Relaxed structures: Cmcm LaRh(010) on P-4m2 AlInP2(001) [zincblende (100)]

2 cells of LaRh(010) on 2 of AlInP2(001), with [101] along [110]; the film is strained by +0.9% and −2.4% in the plane and +1.4% along its normal. The learned potential PET-MAD placed the film on the substrate, for up to three pairs of terminations. DFT then relaxed up to 6 Å on each side of the interface, with the rest of the substrate held and the rest of the film rigid, and the same atoms of each slab alone.

The interface (8 Al, 8 In, 8 La, 16 P and 8 Rh atoms), relaxed in r2SCAN+rVV10:
48
Lattice="3.9996 3.9996 0 -3.9996 3.9996 0 0 0 44.8" pbc="T T F"
In -0.004 0.006 6.769
P -0.002 2.36 7.071
P -0.002 5.654 7.071
Al 1.999 2.001 8.431
Al 1.997 5.999 8.429
P -2.015 4.001 9.749
P 2.019 3.999 9.751
In 0 0 11.294
In 0 4 11.294
P 0 2 12.844
P 0 5.999 12.844
Al -2 2 14.138
Al 2 2 14.138
P -2 4 15.433
P 2 4 15.433
In 0 0 16.982
In 0 4 16.982
P 0 2 18.532
P 0 5.999 18.532
Al -2 2 19.826
Al 2 2 19.826
P -2 4 21.121
P 2 4 21.121
In 0.012 4 22.635
In 3.986 4 22.691
P -0.038 2.044 24.213
P -0.038 5.955 24.213
Al 1.954 1.962 25.52
Al 1.954 6.04 25.52
P 2.462 4.001 26.656
P -2.3 4 27.033
In 0.188 3.999 27.607
La -1.408 1.778 29.251
La -1.408 6.222 29.25
Rh -3.12 4 29.363
Rh 0.539 3.999 30.25
Rh 0.537 1.638 31.706
Rh 0.537 6.36 31.707
La -1.4 4 32.433
La 2.545 3.999 32.561
La 0.563 1.999 35.062
La 0.563 5.999 35.062
Rh -1.433 3.998 35.602
Rh 2.566 3.998 35.602
Rh -1.46 1.994 37.645
Rh -1.46 5.993 37.645
La -3.453 4.001 38.226
La 0.547 4.001 38.226

The slab of P-4m2 AlInP2(001) [zincblende (100)] alone (8 Al, 8 In and 16 P atoms), relaxed in r2SCAN+rVV10:
32
Lattice="3.9996 3.9996 0 -3.9996 3.9996 0 0 0 33.6" pbc="T T F"
In -0.004 0.006 6.584
P -0.002 2.36 6.886
P -0.002 5.654 6.885
Al 1.999 2.001 8.246
Al 1.997 5.999 8.244
P -2.015 4.001 9.564
P 2.019 3.999 9.566
In 0 0 11.109
In 0 4 11.109
P 0 2 12.659
P 0 5.999 12.659
Al -2 2 13.953
Al 2 2 13.953
P -2 4 15.247
P 2 4 15.247
In 0 0 16.797
In 0 4 16.797
P 0 2 18.347
P 0 5.999 18.347
Al -2 2 19.641
Al 2 2 19.641
P -2 4 20.935
P 2 4 20.935
In 0 0.001 22.495
In 0 4 22.474
P 0 2.016 24.034
P -0.001 5.985 24.035
Al -2 2.001 25.348
Al 1.999 2.001 25.348
P -2.348 4.001 26.71
P 2.347 4.001 26.71
In -0.001 4.001 27.059

The strained slab of Cmcm LaRh(010) alone (8 La and 8 Rh atoms), relaxed in r2SCAN+rVV10:
16
Lattice="3.9996 3.9996 0 -3.9996 3.9996 0 0 0 22.4" pbc="T T F"
La -1.464 1.999 6.638
La -1.464 5.998 6.638
Rh -3.465 3.996 7.311
Rh 0.534 3.996 7.311
Rh 0.537 1.997 9.266
Rh 0.537 5.996 9.266
La -1.462 3.997 9.9
La 2.538 3.997 9.9
La 0.535 1.996 12.455
La 0.535 5.996 12.455
Rh -1.461 3.996 12.995
Rh 2.539 3.996 12.995
Rh -1.488 1.991 15.037
Rh -1.488 5.99 15.037
La -3.48 3.999 15.619
La 0.519 3.999 15.619
